Relaxed structures from a DFT study of an adlayer of atomic F on W(110)

They can include metastable forms and reference structures, such as a clean host or a free molecule. Learned potentials proposed many of the starting structures, and made any amorphous part.

A slab (F9W64), relaxed in rev-vdW-DF2 with the first 32 atoms held:
73
Lattice="10.9878 0 0 -3.6626 10.3594 0 0 0 22.5" pbc="T T F"
W 0 0 6
W 2.747 0 6
W 5.494 0 6
W 8.241 0 6
W -0.916 2.59 6
W 1.831 2.59 6
W 4.578 2.59 6
W 7.325 2.59 6
W -1.831 5.18 6
W 0.916 5.18 6
W 3.663 5.18 6
W 6.41 5.18 6
W -2.747 7.769 6
W 0 7.769 6
W 2.747 7.769 6
W 5.494 7.769 6
W 0.916 1.295 8.243
W 3.663 1.295 8.243
W 6.41 1.295 8.243
W 9.156 1.295 8.243
W 0 3.885 8.243
W 2.747 3.885 8.243
W 5.494 3.885 8.243
W 8.241 3.885 8.243
W -0.916 6.475 8.243
W 1.831 6.475 8.243
W 4.578 6.475 8.243
W 7.325 6.475 8.243
W -1.831 9.064 8.243
W 0.916 9.064 8.243
W 3.663 9.064 8.243
W 6.41 9.064 8.243
W 2.733 0.014 10.537
W 5.481 0.017 10.493
W 8.236 0.012 10.508
W -0.905 2.58 10.525
W 1.834 2.564 10.528
W 4.583 2.583 10.474
W 7.342 2.582 10.473
W 0.916 5.177 10.486
W 3.656 5.183 10.473
W 6.416 5.186 10.482
W 9.154 5.178 10.494
W -0.007 7.769 10.486
W 2.756 7.77 10.47
W 5.492 7.771 10.483
W 8.236 7.771 10.498
W 7.313 10.349 10.502
W 2.787 3.84 12.612
W 5.448 3.886 12.561
W 1.031 9.016 12.601
W 6.433 1.304 12.689
W 9.108 1.424 12.7
W 8.305 3.89 12.689
W -0.006 4.024 12.685
W 4.577 6.382 12.657
W 7.177 6.45 12.679
W -0.788 6.454 12.658
W 1.815 6.606 12.674
W 6.421 8.94 12.668
W -1.97 9.03 12.704
W 3.655 9.166 12.664
W 0.893 1.174 12.775
W 3.657 1.394 12.818
F -0.208 9.761 14.069
F 1.421 3.963 14.244
F -1.556 7.557 14.242
F 10.429 1.294 14.332
F 7.827 5.242 14.29
F 3.172 6.388 14.278
F 5.067 9.188 14.278
F 5.14 1.435 14.364
F 2.196 1.498 14.386

A slab (F12W64), relaxed in rev-vdW-DF2 with the first 32 atoms held:
76
Lattice="10.9878 0 0 -3.6626 10.3594 0 0 0 22.5" pbc="T T F"
W 0 0 6
W 2.747 0 6
W 5.494 0 6
W 8.241 0 6
W -0.916 2.59 6
W 1.831 2.59 6
W 4.578 2.59 6
W 7.325 2.59 6
W -1.831 5.18 6
W 0.916 5.18 6
W 3.663 5.18 6
W 6.41 5.18 6
W -2.747 7.769 6
W 0 7.769 6
W 2.747 7.769 6
W 5.494 7.769 6
W 0.916 1.295 8.243
W 3.663 1.295 8.243
W 6.41 1.295 8.243
W 9.156 1.295 8.243
W 0 3.885 8.243
W 2.747 3.885 8.243
W 5.494 3.885 8.243
W 8.241 3.885 8.243
W -0.916 6.475 8.243
W 1.831 6.475 8.243
W 4.578 6.475 8.243
W 7.325 6.475 8.243
W -1.831 9.064 8.243
W 0.916 9.064 8.243
W 3.663 9.064 8.243
W 6.41 9.064 8.243
W 2.741 0.02 10.504
W 5.476 0.009 10.479
W 8.235 0.02 10.504
W 10.97 0.009 10.479
W -0.897 2.58 10.48
W 1.838 2.569 10.505
W 4.597 2.58 10.48
W 7.332 2.569 10.505
W 0.91 5.2 10.504
W 3.644 5.189 10.479
W 6.404 5.2 10.504
W 9.138 5.189 10.479
W 0.007 7.749 10.505
W 5.501 7.749 10.505
W -2.728 7.76 10.48
W 2.765 7.76 10.48
W 2.796 3.842 12.593
W 8.29 3.841 12.593
W -0.05 3.929 12.592
W 5.444 3.928 12.592
W 0.965 9.022 12.593
W 6.459 9.021 12.593
W -1.881 9.108 12.592
W 3.613 9.108 12.591
W 0.925 1.19 12.781
W 6.418 1.19 12.781
W 3.657 1.395 12.78
W 9.15 1.395 12.78
W -0.907 6.37 12.781
W 4.587 6.37 12.781
W 1.826 6.575 12.78
W 7.319 6.575 12.78
F 1.371 3.872 14.186
F 6.866 3.873 14.186
F -0.46 9.052 14.186
F 5.034 9.052 14.186
F -0.456 1.294 14.37
F 2.293 1.29 14.384
F 5.039 1.295 14.37
F 7.786 1.289 14.384
F -2.288 6.473 14.37
F 0.461 6.471 14.384
F 3.206 6.474 14.37
F 5.954 6.469 14.384

A slab (F12W64), relaxed in rev-vdW-DF2 with the first 32 atoms held:
76
Lattice="10.9878 0 0 -3.6626 10.3594 0 0 0 22.5" pbc="T T F"
W 0 0 6
W 2.747 0 6
W 5.494 0 6
W 8.241 0 6
W -0.916 2.59 6
W 1.831 2.59 6
W 4.578 2.59 6
W 7.325 2.59 6
W -1.831 5.18 6
W 0.916 5.18 6
W 3.663 5.18 6
W 6.41 5.18 6
W -2.747 7.769 6
W 0 7.769 6
W 2.747 7.769 6
W 5.494 7.769 6
W 0.916 1.295 8.243
W 3.663 1.295 8.243
W 6.41 1.295 8.243
W 9.156 1.295 8.243
W 0 3.885 8.243
W 2.747 3.885 8.243
W 5.494 3.885 8.243
W 8.241 3.885 8.243
W -0.916 6.475 8.243
W 1.831 6.475 8.243
W 4.578 6.475 8.243
W 7.325 6.475 8.243
W -1.831 9.064 8.243
W 0.916 9.064 8.243
W 3.663 9.064 8.243
W 6.41 9.064 8.243
W 0 0 10.533
W 2.731 0.009 10.478
W 5.494 0 10.477
W -0.915 2.59 10.477
W 1.848 2.581 10.478
W 4.579 2.59 10.533
W 7.309 2.599 10.478
W -1.831 5.179 10.533
W 0.9 5.188 10.478
W 3.663 5.18 10.477
W 6.426 5.171 10.478
W -2.747 7.77 10.477
W 0.016 7.761 10.478
W 2.747 7.769 10.533
W 5.478 7.778 10.478
W 4.595 10.351 10.478
W 6.451 1.239 12.597
W 9.114 1.349 12.594
W 0.042 3.829 12.597
W 2.706 3.939 12.595
W 4.62 6.419 12.596
W 7.283 6.529 12.594
W -1.79 9.008 12.597
W 0.874 9.119 12.595
W 3.659 1.174 12.766
W 0.921 1.414 12.763
W 8.238 3.763 12.766
W 5.5 4.005 12.763
W 1.828 6.353 12.765
W -0.91 6.594 12.763
W 6.406 8.942 12.766
W 3.668 9.184 12.764
F 10.392 1.131 14.254
F 5.176 1.44 14.26
F 3.983 3.721 14.255
F -1.233 4.029 14.261
F 8.561 6.31 14.254
F 3.344 6.627 14.259
F 2.151 8.909 14.257
F -3.065 9.211 14.261
F 2.289 1.292 14.375
F 6.868 3.882 14.375
F 0.457 6.473 14.375
F 5.036 9.063 14.375

A slab (F12W64), relaxed in rev-vdW-DF2 with the first 32 atoms held:
76
Lattice="10.9878 0 0 -3.6626 10.3594 0 0 0 22.5" pbc="T T F"
W 0 0 6
W 2.747 0 6
W 5.494 0 6
W 8.241 0 6
W -0.916 2.59 6
W 1.831 2.59 6
W 4.578 2.59 6
W 7.325 2.59 6
W -1.831 5.18 6
W 0.916 5.18 6
W 3.663 5.18 6
W 6.41 5.18 6
W -2.747 7.769 6
W 0 7.769 6
W 2.747 7.769 6
W 5.494 7.769 6
W 0.916 1.295 8.243
W 3.663 1.295 8.243
W 6.41 1.295 8.243
W 9.156 1.295 8.243
W 0 3.885 8.243
W 2.747 3.885 8.243
W 5.494 3.885 8.243
W 8.241 3.885 8.243
W -0.916 6.475 8.243
W 1.831 6.475 8.243
W 4.578 6.475 8.243
W 7.325 6.475 8.243
W -1.831 9.064 8.243
W 0.916 9.064 8.243
W 3.663 9.064 8.243
W 6.41 9.064 8.243
W 2.731 0.022 10.511
W 5.465 0.017 10.477
W 8.228 0.009 10.467
W 10.98 0.002 10.478
W 1.829 2.579 10.504
W 4.6 2.577 10.483
W 7.343 2.571 10.546
W 10.072 2.58 10.536
W -1.826 5.176 10.48
W 0.923 5.193 10.521
W 3.653 5.199 10.49
W 6.418 5.184 10.491
W -2.743 7.769 10.45
W 0.004 7.759 10.475
W 2.77 7.755 10.476
W 5.503 7.753 10.502
W 3.595 9.11 12.549
W 2.814 3.838 12.577
W 5.467 3.94 12.572
W -0.938 6.521 12.626
W -1.898 9.043 12.643
W 0.958 9.004 12.565
W 6.438 9.032 12.601
W 9.139 1.212 12.736
W -0.003 3.891 12.67
W 8.29 3.968 12.738
W 7.394 6.454 12.668
W 0.888 1.226 12.768
W 6.409 1.173 12.786
W 3.636 1.401 12.805
W 4.591 6.401 12.833
W 1.838 6.603 12.787
F 4.904 8.445 14.083
F -0.37 9.468 14.138
F 6.765 3.583 14.196
F 1.498 4.105 14.193
F -1.355 3.832 14.346
F 6.135 6.262 14.346
F 0.33 6.497 14.318
F 7.82 1.215 14.368
F 5.031 1.312 14.37
F 10.502 1.307 14.352
F 2.216 1.443 14.378
F 3.18 6.385 14.4

A slab (F12W64), relaxed in rev-vdW-DF2 with the first 32 atoms held:
76
Lattice="10.9878 0 0 -3.6626 10.3594 0 0 0 22.5" pbc="T T F"
W 0 0 6
W 2.747 0 6
W 5.494 0 6
W 8.241 0 6
W -0.916 2.59 6
W 1.831 2.59 6
W 4.578 2.59 6
W 7.325 2.59 6
W -1.831 5.18 6
W 0.916 5.18 6
W 3.663 5.18 6
W 6.41 5.18 6
W -2.747 7.769 6
W 0 7.769 6
W 2.747 7.769 6
W 5.494 7.769 6
W 0.916 1.295 8.243
W 3.663 1.295 8.243
W 6.41 1.295 8.243
W 9.156 1.295 8.243
W 0 3.885 8.243
W 2.747 3.885 8.243
W 5.494 3.885 8.243
W 8.241 3.885 8.243
W -0.916 6.475 8.243
W 1.831 6.475 8.243
W 4.578 6.475 8.243
W 7.325 6.475 8.243
W -1.831 9.064 8.243
W 0.916 9.064 8.243
W 3.663 9.064 8.243
W 6.41 9.064 8.243
W 2.735 0.023 10.512
W 5.46 0.013 10.486
W 8.226 0.005 10.471
W 10.969 0.006 10.459
W 1.823 2.585 10.528
W 4.601 2.576 10.483
W 7.349 2.566 10.545
W -1.827 5.184 10.487
W 0.93 5.19 10.475
W 3.668 5.183 10.47
W 6.421 5.183 10.492
W 5.507 7.739 10.508
W -2.749 7.774 10.472
W 0.005 7.77 10.466
W 2.767 7.758 10.483
W -0.903 2.588 10.562
W 2.802 3.855 12.596
W 5.46 3.925 12.572
W -0.844 6.431 12.611
W 0.921 8.959 12.638
W 6.427 9.036 12.604
W -1.923 9.111 12.611
W 3.57 9.117 12.563
W 9.156 1.183 12.746
W 8.273 3.928 12.693
W 7.373 6.485 12.745
W 1.815 6.575 12.655
W 0.906 1.193 12.764
W 6.407 1.163 12.799
W 3.673 1.398 12.795
W 0.026 4.028 12.753
W 4.629 6.368 12.812
F 4.889 8.486 14.092
F 6.764 3.535 14.171
F -0.472 9.27 14.192
F -0.446 1.433 14.326
F 9.584 3.828 14.338
F 1.485 3.883 14.273
F 3.117 6.327 14.311
F -2.092 6.643 14.284
F 7.84 1.184 14.377
F 5.027 1.287 14.389
F 2.274 1.355 14.363
F 6.08 6.27 14.398

A slab (F16W64), relaxed in rev-vdW-DF2 with the first 32 atoms held:
80
Lattice="10.9878 0 0 -3.6626 10.3594 0 0 0 22.5" pbc="T T F"
W 0 0 6
W 2.747 0 6
W 5.494 0 6
W 8.241 0 6
W -0.916 2.59 6
W 1.831 2.59 6
W 4.578 2.59 6
W 7.325 2.59 6
W -1.831 5.18 6
W 0.916 5.18 6
W 3.663 5.18 6
W 6.41 5.18 6
W -2.747 7.769 6
W 0 7.769 6
W 2.747 7.769 6
W 5.494 7.769 6
W 0.916 1.295 8.243
W 3.663 1.295 8.243
W 6.41 1.295 8.243
W 9.156 1.295 8.243
W 0 3.885 8.243
W 2.747 3.885 8.243
W 5.494 3.885 8.243
W 8.241 3.885 8.243
W -0.916 6.475 8.243
W 1.831 6.475 8.243
W 4.578 6.475 8.243
W 7.325 6.475 8.243
W -1.831 9.064 8.243
W 0.916 9.064 8.243
W 3.663 9.064 8.243
W 6.41 9.064 8.243
W 0 0 10.487
W 2.747 0 10.488
W 5.494 0 10.488
W 8.24 0 10.488
W -0.915 2.59 10.486
W 1.831 2.59 10.487
W 4.578 2.59 10.486
W 7.325 2.591 10.487
W -1.83 5.18 10.487
W 0.916 5.179 10.486
W 3.663 5.179 10.486
W 6.41 5.18 10.486
W -2.747 7.769 10.487
W 0 7.769 10.487
W 2.748 7.769 10.488
W 5.494 7.769 10.487
W 0.914 1.295 12.671
W 3.662 1.295 12.67
W 6.409 1.296 12.671
W 9.157 1.295 12.671
W 0 3.885 12.67
W 2.747 3.885 12.671
W 5.494 3.886 12.671
W 8.242 3.885 12.67
W -0.914 6.475 12.67
W 1.832 6.474 12.67
W 4.58 6.473 12.67
W 7.326 6.474 12.67
W -1.831 9.065 12.671
W 0.915 9.065 12.67
W 3.663 9.064 12.67
W 6.409 9.065 12.67
F -0.458 1.294 14.278
F 2.289 1.297 14.277
F 5.037 1.296 14.277
F 7.783 1.293 14.277
F -1.373 3.884 14.277
F 1.374 3.886 14.277
F 4.12 3.885 14.277
F 6.868 3.884 14.277
F -2.288 6.476 14.276
F 0.459 6.477 14.277
F 3.205 6.477 14.276
F 5.953 6.475 14.277
F -3.205 9.064 14.277
F -0.458 9.067 14.277
F 2.29 9.066 14.276
F 5.036 9.063 14.277

A slab (F19W64), relaxed in rev-vdW-DF2 with the first 32 atoms held:
83
Lattice="10.9878 0 0 -3.6626 10.3594 0 0 0 22.5" pbc="T T F"
W 0 0 6
W 2.747 0 6
W 5.494 0 6
W 8.241 0 6
W -0.916 2.59 6
W 1.831 2.59 6
W 4.578 2.59 6
W 7.325 2.59 6
W -1.831 5.18 6
W 0.916 5.18 6
W 3.663 5.18 6
W 6.41 5.18 6
W -2.747 7.769 6
W 0 7.769 6
W 2.747 7.769 6
W 5.494 7.769 6
W 0.916 1.295 8.243
W 3.663 1.295 8.243
W 6.41 1.295 8.243
W 9.156 1.295 8.243
W 0 3.885 8.243
W 2.747 3.885 8.243
W 5.494 3.885 8.243
W 8.241 3.885 8.243
W -0.916 6.475 8.243
W 1.831 6.475 8.243
W 4.578 6.475 8.243
W 7.325 6.475 8.243
W -1.831 9.064 8.243
W 0.916 9.064 8.243
W 3.663 9.064 8.243
W 6.41 9.064 8.243
W 3.655 5.162 10.433
W 2.754 7.786 10.432
W 0.003 0.003 10.498
W 2.733 0.004 10.532
W 1.828 2.599 10.536
W 4.562 2.594 10.452
W 7.339 2.585 10.532
W 10.069 2.586 10.497
W 0.912 5.181 10.486
W 6.424 5.174 10.517
W 9.153 5.182 10.486
W -2.744 7.766 10.486
W -0.015 7.774 10.517
W 5.497 7.767 10.486
W 4.582 10.349 10.537
W 1.847 10.355 10.452
W 5.388 3.852 12.639
W 1.889 6.408 12.571
W 4.52 6.538 12.571
W 1.022 9.096 12.638
W 9.23 1.206 12.721
W 3.774 1.335 12.671
W 6.298 1.253 12.67
W 0.843 1.383 12.721
W 8.332 3.878 12.735
W -0.016 3.96 12.687
W -0.985 6.473 12.738
W 7.393 6.473 12.738
W 6.424 8.986 12.688
W -1.925 9.069 12.733
W 2.851 3.99 12.802
W 3.558 8.958 12.8
F 6.691 3.043 14.004
F 5.747 5.6 13.953
F 0.662 7.348 13.952
F -0.282 9.906 14.002
F 7.531 0.438 14.08
F 2.542 2.15 14.083
F 1.127 0.018 14.273
F 8.944 2.569 14.274
F 0.332 2.713 14.294
F -0.444 5.189 14.316
F 2.13 5.202 14.332
F 8.035 5.189 14.328
F 4.282 7.748 14.331
F -1.627 7.758 14.327
F 6.854 7.758 14.317
F 6.078 10.235 14.294
F 5.036 1.294 14.358
F 4.209 3.854 14.376
F 2.201 9.094 14.374

A slab (F19W64), relaxed in rev-vdW-DF2 with the first 32 atoms held:
83
Lattice="10.9878 0 0 -3.6626 10.3594 0 0 0 22.5" pbc="T T F"
W 0 0 6
W 2.747 0 6
W 5.494 0 6
W 8.241 0 6
W -0.916 2.59 6
W 1.831 2.59 6
W 4.578 2.59 6
W 7.325 2.59 6
W -1.831 5.18 6
W 0.916 5.18 6
W 3.663 5.18 6
W 6.41 5.18 6
W -2.747 7.769 6
W 0 7.769 6
W 2.747 7.769 6
W 5.494 7.769 6
W 0.916 1.295 8.243
W 3.663 1.295 8.243
W 6.41 1.295 8.243
W 9.156 1.295 8.243
W 0 3.885 8.243
W 2.747 3.885 8.243
W 5.494 3.885 8.243
W 8.241 3.885 8.243
W -0.916 6.475 8.243
W 1.831 6.475 8.243
W 4.578 6.475 8.243
W 7.325 6.475 8.243
W -1.831 9.064 8.243
W 0.916 9.064 8.243
W 3.663 9.064 8.243
W 6.41 9.064 8.243
W -2.733 7.782 10.432
W 5.48 7.757 10.432
W 2.737 0 10.536
W 5.486 0.012 10.531
W 8.231 0.013 10.517
W 10.985 0.003 10.486
W 1.833 2.594 10.497
W 4.576 2.586 10.497
W 7.329 2.588 10.485
W 10.069 2.592 10.486
W -1.822 5.167 10.516
W 0.924 5.168 10.531
W 3.673 5.179 10.536
W 6.412 5.177 10.486
W -0.009 7.783 10.452
W 2.756 7.756 10.452
W 7.245 6.507 12.57
W -0.92 6.585 12.637
W 3.668 8.953 12.638
W 6.49 9.032 12.57
W 0.839 1.283 12.687
W 3.554 1.334 12.722
W 6.373 1.381 12.734
W 9.134 1.359 12.737
W 0.036 3.8 12.734
W 2.854 3.844 12.722
W 8.264 3.82 12.737
W 5.571 3.895 12.688
W 1.833 6.594 12.669
W 0.914 8.945 12.67
W 4.643 6.608 12.8
W -1.897 8.931 12.8
F 0.276 5.626 14.003
F 8.539 5.664 13.951
F 2.47 9.912 14.003
F 5.196 9.874 13.952
F 3.012 5.702 14.079
F -0.266 9.837 14.08
F 10.524 1.279 14.315
F 2.13 1.373 14.295
F 4.936 1.518 14.274
F 7.709 1.536 14.327
F 9.688 3.642 14.327
F 1.474 3.659 14.274
F 4.279 3.807 14.294
F 6.873 3.9 14.316
F 6.025 6.328 14.33
F 7.709 9.209 14.331
F -1.316 7.696 14.374
F 1.372 7.769 14.357
F 4.062 7.842 14.374

A slab (F19W64), relaxed in rev-vdW-DF2 with the first 32 atoms held:
83
Lattice="10.9878 0 0 -3.6626 10.3594 0 0 0 22.5" pbc="T T F"
W 0 0 6
W 2.747 0 6
W 5.494 0 6
W 8.241 0 6
W -0.916 2.59 6
W 1.831 2.59 6
W 4.578 2.59 6
W 7.325 2.59 6
W -1.831 5.18 6
W 0.916 5.18 6
W 3.663 5.18 6
W 6.41 5.18 6
W -2.747 7.769 6
W 0 7.769 6
W 2.747 7.769 6
W 5.494 7.769 6
W 0.916 1.295 8.243
W 3.663 1.295 8.243
W 6.41 1.295 8.243
W 9.156 1.295 8.243
W 0 3.885 8.243
W 2.747 3.885 8.243
W 5.494 3.885 8.243
W 8.241 3.885 8.243
W -0.916 6.475 8.243
W 1.831 6.475 8.243
W 4.578 6.475 8.243
W 7.325 6.475 8.243
W -1.831 9.064 8.243
W 0.916 9.064 8.243
W 3.663 9.064 8.243
W 6.41 9.064 8.243
W 4.576 2.584 10.443
W 3.668 5.19 10.425
W 2.754 7.762 10.448
W 1.827 10.348 10.425
W 0.007 -0.001 10.501
W 2.728 0.001 10.452
W 8.243 0.005 10.522
W -0.915 2.59 10.498
W 1.821 2.594 10.535
W 7.342 2.585 10.51
W 0.903 5.177 10.529
W 6.42 5.187 10.493
W 9.148 5.187 10.518
W -0.009 7.761 10.5
W 5.507 7.77 10.535
W -2.744 7.774 10.554
W 3.745 1.238 12.591
W 5.42 3.871 12.556
W 0.917 9.119 12.609
W 6.285 1.259 12.659
W 9.242 1.288 12.731
W -0.084 3.907 12.746
W 2.888 3.942 12.651
W -0.98 6.529 12.745
W 1.977 6.493 12.652
W 4.516 6.461 12.717
W 3.572 9.048 12.656
W 6.469 9.072 12.724
W -1.733 9.158 12.746
W 0.881 1.289 12.75
W 8.289 3.844 12.751
W 7.298 6.335 12.812
F 7.588 0.42 14.021
F 2.557 2.193 13.973
F 6.589 2.972 14.002
F 1.597 4.729 14.039
F 0.714 7.281 14.025
F 4.863 8.296 14.063
F 7.225 7.908 14.244
F 9.922 0.065 14.32
F 4.944 1.159 14.322
F 0.293 2.589 14.319
F 8.86 2.564 14.33
F 4.199 3.958 14.298
F -0.67 5.193 14.314
F 5.743 5.966 14.264
F -1.469 7.85 14.319
F 2.213 9.1 14.277
F 1.449 0.009 14.356
F 7.933 5.099 14.377
F 3.209 6.526 14.358

A slab (F19W64), relaxed in rev-vdW-DF2 with the first 32 atoms held:
83
Lattice="10.9878 0 0 -3.6626 10.3594 0 0 0 22.5" pbc="T T F"
W 0 0 6
W 2.747 0 6
W 5.494 0 6
W 8.241 0 6
W -0.916 2.59 6
W 1.831 2.59 6
W 4.578 2.59 6
W 7.325 2.59 6
W -1.831 5.18 6
W 0.916 5.18 6
W 3.663 5.18 6
W 6.41 5.18 6
W -2.747 7.769 6
W 0 7.769 6
W 2.747 7.769 6
W 5.494 7.769 6
W 0.916 1.295 8.243
W 3.663 1.295 8.243
W 6.41 1.295 8.243
W 9.156 1.295 8.243
W 0 3.885 8.243
W 2.747 3.885 8.243
W 5.494 3.885 8.243
W 8.241 3.885 8.243
W -0.916 6.475 8.243
W 1.831 6.475 8.243
W 4.578 6.475 8.243
W 7.325 6.475 8.243
W -1.831 9.064 8.243
W 0.916 9.064 8.243
W 3.663 9.064 8.243
W 6.41 9.064 8.243
W 2.72 0.013 10.438
W 5.498 0.001 10.426
W 4.583 2.595 10.444
W 3.664 5.188 10.441
W 2.748 7.763 10.444
W 8.236 0 10.534
W 1.814 2.594 10.523
W 7.33 2.588 10.508
W 10.072 2.574 10.498
W -1.822 5.177 10.544
W 0.901 5.182 10.535
W 6.423 5.182 10.522
W -2.725 7.762 10.538
W -0.004 7.763 10.472
W 5.504 7.77 10.528
W 7.329 10.346 10.5
W 0.893 9.127 12.519
W 3.739 1.255 12.574
W 2.861 3.927 12.649
W 9.222 1.239 12.74
W 0.862 1.275 12.736
W 6.29 1.304 12.7
W 8.27 3.767 12.716
W -0.091 3.914 12.725
W 5.385 3.872 12.684
W 7.424 6.403 12.718
W 1.931 6.493 12.716
W 4.478 6.459 12.663
W 3.551 9.035 12.667
W -1.738 9.147 12.748
W 6.482 9.051 12.734
W -0.832 6.659 12.826
F 2.502 2.153 13.952
F 4.835 8.19 14.044
F 7.523 0.36 14.06
F 6.516 2.946 14.126
F 1.557 4.632 14.052
F 5.718 5.643 14.058
F 2.135 9 14.237
F 1.406 0.001 14.347
F 4.911 1.078 14.315
F 0.221 2.537 14.291
F 8.811 2.526 14.326
F 4.11 3.86 14.347
F -0.765 5.095 14.272
F 7.942 5.117 14.27
F 0.718 6.986 14.267
F 7.149 7.781 14.264
F 6.194 10.35 14.342
F 3.221 6.432 14.358
F -1.463 7.906 14.392

A slab (F20W64), relaxed in rev-vdW-DF2 with the first 32 atoms held:
84
Lattice="10.9878 0 0 -3.6626 10.3594 0 0 0 22.5" pbc="T T F"
W 0 0 6
W 2.747 0 6
W 5.494 0 6
W 8.241 0 6
W -0.916 2.59 6
W 1.831 2.59 6
W 4.578 2.59 6
W 7.325 2.59 6
W -1.831 5.18 6
W 0.916 5.18 6
W 3.663 5.18 6
W 6.41 5.18 6
W -2.747 7.769 6
W 0 7.769 6
W 2.747 7.769 6
W 5.494 7.769 6
W 0.916 1.295 8.243
W 3.663 1.295 8.243
W 6.41 1.295 8.243
W 9.156 1.295 8.243
W 0 3.885 8.243
W 2.747 3.885 8.243
W 5.494 3.885 8.243
W 8.241 3.885 8.243
W -0.916 6.475 8.243
W 1.831 6.475 8.243
W 4.578 6.475 8.243
W 7.325 6.475 8.243
W -1.831 9.064 8.243
W 0.916 9.064 8.243
W 3.663 9.064 8.243
W 6.41 9.064 8.243
W 5.494 0 10.432
W 4.58 2.605 10.422
W 3.663 5.18 10.447
W 2.746 7.754 10.422
W 0 0 10.496
W 2.732 0.01 10.512
W 1.819 2.588 10.515
W 7.328 2.597 10.482
W 10.056 2.591 10.501
W 0.9 5.178 10.537
W 6.426 5.181 10.537
W -2.731 7.767 10.501
W -0.002 7.762 10.482
W 5.507 7.771 10.515
W 4.594 10.348 10.512
W -1.831 5.18 10.574
W 6.34 1.287 12.544
W 0.986 9.072 12.544
W 3.8 1.347 12.645
W 2.854 3.9 12.644
W 4.471 6.458 12.644
W 3.525 9.012 12.645
W 0.828 1.324 12.73
W -0.103 3.893 12.714
W 5.413 3.87 12.728
W 1.912 6.488 12.728
W 7.428 6.465 12.714
W 6.498 9.036 12.73
W 9.198 1.257 12.753
W 8.148 3.699 12.819
W -0.823 6.66 12.819
W -1.873 9.102 12.753
F 7.526 0.383 13.97
F 2.512 2.165 14.017
F 1.575 4.669 14.025
F 5.751 5.691 14.026
F 4.814 8.194 14.017
F -0.2 9.976 13.97
F -0.727 5.063 14.25
F 8.053 5.296 14.249
F 1.207 0.037 14.318
F 5.11 1.373 14.286
F 0.228 2.569 14.308
F 6.611 3.381 14.299
F 4.098 3.93 14.346
F 3.228 6.43 14.346
F 0.715 6.979 14.299
F 7.098 7.79 14.308
F 2.215 8.987 14.286
F 6.119 10.323 14.318
F 8.818 2.497 14.387
F -1.493 7.862 14.387

A slab (F20W64), relaxed in rev-vdW-DF2 with the first 32 atoms held:
84
Lattice="10.9878 0 0 -3.6626 10.3594 0 0 0 22.5" pbc="T T F"
W 0 0 6
W 2.747 0 6
W 5.494 0 6
W 8.241 0 6
W -0.916 2.59 6
W 1.831 2.59 6
W 4.578 2.59 6
W 7.325 2.59 6
W -1.831 5.18 6
W 0.916 5.18 6
W 3.663 5.18 6
W 6.41 5.18 6
W -2.747 7.769 6
W 0 7.769 6
W 2.747 7.769 6
W 5.494 7.769 6
W 0.916 1.295 8.243
W 3.663 1.295 8.243
W 6.41 1.295 8.243
W 9.156 1.295 8.243
W 0 3.885 8.243
W 2.747 3.885 8.243
W 5.494 3.885 8.243
W 8.241 3.885 8.243
W -0.916 6.475 8.243
W 1.831 6.475 8.243
W 4.578 6.475 8.243
W 7.325 6.475 8.243
W -1.831 9.064 8.243
W 0.916 9.064 8.243
W 3.663 9.064 8.243
W 6.41 9.064 8.243
W 2.747 0 10.433
W 1.831 2.59 10.433
W 0.915 5.18 10.433
W 0 7.77 10.433
W 5.503 0.002 10.523
W 8.241 0 10.495
W 4.588 2.592 10.523
W 7.325 2.59 10.496
W 10.063 2.588 10.523
W 3.672 5.182 10.523
W 6.41 5.179 10.496
W 9.147 5.178 10.523
W 2.756 7.772 10.523
W 5.494 7.769 10.496
W 8.231 7.767 10.523
W 7.316 10.357 10.523
W 1.032 1.31 12.653
W 3.547 1.28 12.652
W 6.486 1.264 12.74
W 9.082 1.327 12.741
W 0.115 3.902 12.651
W 2.631 3.868 12.651
W 5.569 3.854 12.741
W 8.165 3.917 12.741
W 4.654 6.442 12.74
W -0.8 6.491 12.652
W 1.715 6.46 12.653
W 7.248 6.505 12.74
W 0.8 9.049 12.652
W 3.739 9.033 12.74
W -1.715 9.08 12.653
W 6.334 9.098 12.74
F 4.808 0.445 14.025
F -0.229 2.145 14.027
F 3.893 3.035 14.026
F -1.145 4.736 14.026
F 2.976 5.625 14.026
F -2.061 7.326 14.026
F 2.061 8.215 14.026
F -2.975 9.916 14.027
F 9.435 0.026 14.323
F 2.29 1.295 14.348
F 6.132 2.564 14.322
F 8.521 2.616 14.323
F 1.374 3.885 14.346
F 5.215 5.154 14.324
F 7.603 5.206 14.323
F 0.457 6.475 14.348
F 4.301 7.744 14.321
F 6.689 7.796 14.321
F -0.457 9.065 14.348
F 3.385 10.334 14.322
